Relaxed structures from a DFT study of the reaction GeH4(g) → GeH3* + H* (dissociative adsorption; GeH3 goes to the P atom and H to the Si atom) at the two atoms of one dimer (bare Si and bare P) on clean Si(001)-2×1

They can include metastable forms and reference structures, such as a clean host or a free molecule. Learned potentials proposed many of the starting structures, and made any amorphous part.

A slab (GeH36PSi111, net moment 1 μB), relaxed in r2SCAN+rVV10 with the first 64 atoms held:
149
Lattice="15.3748 0 0 0 15.3748 0 0 0 25" pbc="T T F"
H 1.922 0.789 6
H 5.766 0.789 6
H 9.609 0.789 6
H 13.453 0.789 6
H 1.922 3.055 6
H 5.766 3.055 6
H 9.609 3.055 6
H 13.453 3.055 6
H 1.922 4.633 6
H 5.766 4.633 6
H 9.609 4.633 6
H 13.453 4.633 6
H 1.922 6.899 6
H 5.766 6.899 6
H 9.609 6.899 6
H 13.453 6.899 6
H 1.922 8.476 6
H 5.766 8.476 6
H 9.609 8.476 6
H 13.453 8.476 6
H 1.922 10.742 6
H 5.766 10.742 6
H 9.609 10.742 6
H 13.453 10.742 6
H 1.922 12.32 6
H 5.766 12.32 6
H 9.609 12.32 6
H 13.453 12.32 6
H 1.922 14.586 6
H 5.766 14.586 6
H 9.609 14.586 6
H 13.453 14.586 6
Si 1.922 1.922 6.968
Si 5.766 1.922 6.968
Si 9.609 1.922 6.968
Si 13.453 1.922 6.968
Si 1.922 5.766 6.968
Si 5.766 5.766 6.968
Si 9.609 5.766 6.968
Si 13.453 5.766 6.968
Si 1.922 9.609 6.968
Si 5.766 9.609 6.968
Si 9.609 9.609 6.968
Si 13.453 9.609 6.968
Si 1.922 13.453 6.968
Si 5.766 13.453 6.968
Si 9.609 13.453 6.968
Si 13.453 13.453 6.968
Si 0 1.922 8.327
Si 3.844 1.922 8.327
Si 7.687 1.922 8.327
Si 11.531 1.922 8.327
Si 0 5.766 8.327
Si 3.844 5.766 8.327
Si 7.687 5.766 8.327
Si 11.531 5.766 8.327
Si 0 9.609 8.327
Si 3.844 9.609 8.327
Si 7.687 9.609 8.327
Si 11.531 9.609 8.327
Si 0 13.453 8.327
Si 3.844 13.453 8.327
Si 7.687 13.453 8.327
Si 11.531 13.453 8.327
Si 3.865 0 9.692
Si 7.638 0 9.694
Si 11.547 0 9.692
Si 15.316 0 9.685
Si 3.895 3.843 9.681
Si 7.665 3.841 9.681
Si 11.586 3.844 9.687
Si 15.347 3.846 9.69
Si 3.856 7.687 9.682
Si 7.63 7.687 9.671
Si 11.571 7.687 9.667
Si 15.324 7.687 9.677
Si 3.895 11.532 9.681
Si 7.664 11.533 9.681
Si 11.586 11.53 9.686
Si 15.347 11.528 9.69
Si 1.942 3.842 10.944
Si 9.624 3.826 10.945
Si 9.598 7.687 10.9
Si 1.943 11.534 10.945
Si 9.625 11.549 10.943
Si 1.895 0 10.95
Si 9.589 0 10.972
Si 1.896 7.688 10.95
Si 13.429 0.001 11.144
Si 5.786 3.83 11.132
Si 5.744 7.687 11.124
Si 13.443 7.688 11.131
Si 5.786 11.544 11.132
Si 5.747 0 11.152
Si 13.468 3.85 11.156
Si 13.467 11.525 11.156
Si 9.643 5.772 12.211
Si 9.643 9.603 12.21
Si 1.926 1.924 12.274
Si 9.622 1.923 12.302
Si 1.917 5.763 12.268
Si 1.917 9.613 12.269
Si 1.926 13.452 12.275
Si 9.623 13.45 12.3
Si 5.732 5.765 12.519
Si 5.731 9.609 12.519
Si 5.771 1.925 12.563
Si 13.459 1.921 12.556
Si 13.445 5.787 12.559
Si 13.445 9.588 12.56
Si 5.77 13.45 12.562
Si 13.458 13.453 12.555
Si 7.793 5.725 13.71
Si 7.793 9.649 13.708
Si 0.112 1.815 13.806
Si 7.8 1.818 13.819
Si 3.739 2.03 13.806
Si 11.443 2.039 13.82
Si 3.728 5.651 13.805
Si 11.378 5.766 13.766
Si 0.105 5.868 13.805
Si 0.105 9.507 13.806
Si 11.377 9.609 13.767
Si 3.727 9.725 13.806
Si 3.739 13.345 13.808
Si 11.443 13.334 13.82
Si 0.11 13.559 13.806
Si 7.799 13.557 13.819
Si 2.862 0 14.538
Si 0.989 3.84 14.542
Si 2.858 7.688 14.52
Si 0.986 11.534 14.544
Si 10.587 0 14.574
Si 8.741 3.8 14.585
Si 8.709 7.688 14.589
Si 8.745 11.575 14.578
P 10.931 7.688 15.012
Si 8.353 -0.001 15.239
Si 10.968 3.918 15.231
Si 0.645 7.687 15.248
Si 10.969 11.458 15.234
Si 0.639 0 15.261
Si 3.216 3.841 15.273
Si 3.215 11.535 15.274
H 5.725 7.685 16.16
H 8.184 7.689 16.35
Ge 6.832 7.675 17.2
H 6.894 6.391 18.002
H 6.889 8.939 18.034

A slab (GeH36PSi111, net moment 1 μB), relaxed in r2SCAN+rVV10 with the first 64 atoms held:
149
Lattice="15.3748 0 0 0 15.3748 0 0 0 25" pbc="T T F"
H 1.922 0.789 6
H 5.766 0.789 6
H 9.609 0.789 6
H 13.453 0.789 6
H 1.922 3.055 6
H 5.766 3.055 6
H 9.609 3.055 6
H 13.453 3.055 6
H 1.922 4.633 6
H 5.766 4.633 6
H 9.609 4.633 6
H 13.453 4.633 6
H 1.922 6.899 6
H 5.766 6.899 6
H 9.609 6.899 6
H 13.453 6.899 6
H 1.922 8.476 6
H 5.766 8.476 6
H 9.609 8.476 6
H 13.453 8.476 6
H 1.922 10.742 6
H 5.766 10.742 6
H 9.609 10.742 6
H 13.453 10.742 6
H 1.922 12.32 6
H 5.766 12.32 6
H 9.609 12.32 6
H 13.453 12.32 6
H 1.922 14.586 6
H 5.766 14.586 6
H 9.609 14.586 6
H 13.453 14.586 6
Si 1.922 1.922 6.968
Si 5.766 1.922 6.968
Si 9.609 1.922 6.968
Si 13.453 1.922 6.968
Si 1.922 5.766 6.968
Si 5.766 5.766 6.968
Si 9.609 5.766 6.968
Si 13.453 5.766 6.968
Si 1.922 9.609 6.968
Si 5.766 9.609 6.968
Si 9.609 9.609 6.968
Si 13.453 9.609 6.968
Si 1.922 13.453 6.968
Si 5.766 13.453 6.968
Si 9.609 13.453 6.968
Si 13.453 13.453 6.968
Si 0 1.922 8.327
Si 3.844 1.922 8.327
Si 7.687 1.922 8.327
Si 11.531 1.922 8.327
Si 0 5.766 8.327
Si 3.844 5.766 8.327
Si 7.687 5.766 8.327
Si 11.531 5.766 8.327
Si 0 9.609 8.327
Si 3.844 9.609 8.327
Si 7.687 9.609 8.327
Si 11.531 9.609 8.327
Si 0 13.453 8.327
Si 3.844 13.453 8.327
Si 7.687 13.453 8.327
Si 11.531 13.453 8.327
Si 3.866 0 9.693
Si 7.639 0 9.694
Si 11.548 0 9.69
Si 15.315 0 9.684
Si 3.897 3.843 9.681
Si 7.665 3.841 9.682
Si 11.585 3.844 9.687
Si 15.345 3.847 9.69
Si 3.857 7.687 9.682
Si 7.63 7.687 9.672
Si 11.569 7.688 9.668
Si 15.321 7.687 9.677
Si 3.896 11.532 9.68
Si 7.664 11.533 9.68
Si 11.588 11.53 9.685
Si 15.347 11.528 9.691
Si 1.894 0.001 10.948
Si 1.942 3.843 10.941
Si 9.625 3.828 10.945
Si 1.894 7.687 10.947
Si 9.598 7.686 10.903
Si 1.944 11.533 10.944
Si 9.626 11.546 10.94
Si 9.59 0.002 10.97
Si 13.428 0.001 11.144
Si 5.787 3.831 11.133
Si 5.744 7.686 11.127
Si 13.44 7.687 11.131
Si 5.786 11.544 11.133
Si 5.749 0.001 11.153
Si 13.467 3.851 11.158
Si 13.468 11.523 11.157
Si 9.64 5.773 12.216
Si 9.642 9.603 12.213
Si 1.924 1.926 12.271
Si 9.619 1.925 12.3
Si 1.914 5.763 12.269
Si 1.916 9.61 12.269
Si 9.624 13.449 12.293
Si 1.926 13.452 12.274
Si 5.733 5.764 12.523
Si 5.732 9.609 12.521
Si 5.773 1.926 12.565
Si 13.455 1.921 12.556
Si 13.44 5.788 12.563
Si 13.442 9.586 12.562
Si 5.773 13.45 12.563
Si 13.455 13.453 12.554
Si 7.793 5.719 13.714
Si 7.793 9.648 13.712
Si 0.108 1.815 13.804
Si 7.803 1.824 13.821
Si 3.738 2.032 13.804
Si 11.44 2.046 13.821
Si 3.726 5.648 13.805
Si 11.373 5.767 13.771
Si 0.102 5.871 13.807
Si 0.103 9.501 13.807
Si 11.375 9.609 13.771
Si 3.728 9.722 13.807
Si 3.741 13.345 13.808
Si 11.441 13.329 13.818
Si 0.108 13.56 13.806
Si 7.805 13.552 13.815
Si 2.859 0 14.534
Si 0.983 3.841 14.544
Si 2.855 7.686 14.524
Si 0.983 11.532 14.543
Si 10.585 0.001 14.567
Si 8.729 3.805 14.615
Si 8.695 7.684 14.599
Si 8.747 11.57 14.582
P 10.92 7.689 15.014
Si 10.968 3.919 15.239
Si 10.974 11.457 15.243
Si 8.356 15.373 15.229
Si 0.639 0.001 15.26
Si 3.213 3.839 15.274
Si 0.642 7.686 15.258
Si 3.212 11.533 15.272
H 5.735 7.043 16.391
H 8.111 7.688 16.379
Ge 6.752 7.823 17.206
H 6.456 9.31 17.246
H 7.032 7.215 18.567

A slab (GeH36PSi111, net moment 1 μB), relaxed in r2SCAN+rVV10 with the first 64 atoms held:
149
Lattice="15.3748 0 0 0 15.3748 0 0 0 25" pbc="T T F"
H 1.922 0.789 6
H 5.766 0.789 6
H 9.609 0.789 6
H 13.453 0.789 6
H 1.922 3.055 6
H 5.766 3.055 6
H 9.609 3.055 6
H 13.453 3.055 6
H 1.922 4.633 6
H 5.766 4.633 6
H 9.609 4.633 6
H 13.453 4.633 6
H 1.922 6.899 6
H 5.766 6.899 6
H 9.609 6.899 6
H 13.453 6.899 6
H 1.922 8.476 6
H 5.766 8.476 6
H 9.609 8.476 6
H 13.453 8.476 6
H 1.922 10.742 6
H 5.766 10.742 6
H 9.609 10.742 6
H 13.453 10.742 6
H 1.922 12.32 6
H 5.766 12.32 6
H 9.609 12.32 6
H 13.453 12.32 6
H 1.922 14.586 6
H 5.766 14.586 6
H 9.609 14.586 6
H 13.453 14.586 6
Si 1.922 1.922 6.968
Si 5.766 1.922 6.968
Si 9.609 1.922 6.968
Si 13.453 1.922 6.968
Si 1.922 5.766 6.968
Si 5.766 5.766 6.968
Si 9.609 5.766 6.968
Si 13.453 5.766 6.968
Si 1.922 9.609 6.968
Si 5.766 9.609 6.968
Si 9.609 9.609 6.968
Si 13.453 9.609 6.968
Si 1.922 13.453 6.968
Si 5.766 13.453 6.968
Si 9.609 13.453 6.968
Si 13.453 13.453 6.968
Si 0 1.922 8.327
Si 3.844 1.922 8.327
Si 7.687 1.922 8.327
Si 11.531 1.922 8.327
Si 0 5.766 8.327
Si 3.844 5.766 8.327
Si 7.687 5.766 8.327
Si 11.531 5.766 8.327
Si 0 9.609 8.327
Si 3.844 9.609 8.327
Si 7.687 9.609 8.327
Si 11.531 9.609 8.327
Si 0 13.453 8.327
Si 3.844 13.453 8.327
Si 7.687 13.453 8.327
Si 11.531 13.453 8.327
Si 3.864 0 9.692
Si 7.637 0 9.694
Si 11.546 0 9.692
Si 15.317 0 9.685
Si 3.895 3.842 9.681
Si 7.664 3.841 9.681
Si 11.587 3.844 9.686
Si 15.348 3.847 9.689
Si 3.856 7.688 9.682
Si 7.629 7.687 9.67
Si 11.572 7.688 9.667
Si 15.325 7.688 9.677
Si 3.894 11.532 9.681
Si 7.664 11.533 9.681
Si 11.586 11.53 9.687
Si 15.347 11.528 9.691
Si 1.942 3.843 10.945
Si 9.626 3.823 10.942
Si 9.598 7.688 10.897
Si 1.943 11.534 10.946
Si 9.624 11.548 10.944
Si 1.895 0.002 10.951
Si 1.896 7.689 10.951
Si 9.587 15.373 10.972
Si 13.429 0 11.144
Si 5.786 3.83 11.132
Si 5.743 7.688 11.124
Si 13.443 7.688 11.131
Si 5.786 11.545 11.133
Si 5.747 0.001 11.152
Si 13.468 3.85 11.155
Si 13.467 11.524 11.157
Si 9.646 5.772 12.205
Si 9.641 9.6 12.211
Si 1.924 1.925 12.275
Si 9.622 1.922 12.302
Si 1.916 5.764 12.269
Si 1.916 9.614 12.271
Si 9.621 13.45 12.302
Si 1.925 13.453 12.276
Si 5.731 5.766 12.518
Si 5.729 9.609 12.519
Si 5.77 1.925 12.563
Si 13.461 1.921 12.554
Si 13.448 5.787 12.558
Si 13.445 9.588 12.561
Si 5.769 13.451 12.562
Si 13.458 13.453 12.555
Si 7.797 5.726 13.701
Si 7.791 9.651 13.709
Si 0.111 1.818 13.808
Si 7.799 1.815 13.821
Si 3.738 2.031 13.806
Si 11.445 2.035 13.817
Si 3.727 5.652 13.804
Si 11.379 5.766 13.763
Si 0.106 5.869 13.807
Si 0.105 9.508 13.808
Si 11.376 9.607 13.768
Si 3.727 9.726 13.807
Si 3.739 13.347 13.807
Si 11.443 13.332 13.82
Si 0.11 13.561 13.806
Si 7.797 13.559 13.821
Si 2.86 0.001 14.536
Si 0.988 3.843 14.543
Si 2.86 7.69 14.522
Si 0.985 11.535 14.542
Si 8.75 3.797 14.569
Si 8.708 7.688 14.587
Si 8.745 11.578 14.576
Si 10.588 15.372 14.576
P 10.929 7.684 15.015
Si 8.354 -0.001 15.244
Si 10.971 3.915 15.225
Si 10.967 11.456 15.235
Si 0.639 0.001 15.261
Si 3.217 3.843 15.272
Si 0.645 7.688 15.251
Si 3.214 11.538 15.273
H 5.722 7.459 16.19
H 8.169 7.731 16.339
Ge 6.882 7.226 17.145
H 7.146 5.763 17.429
H 6.847 8.111 18.377
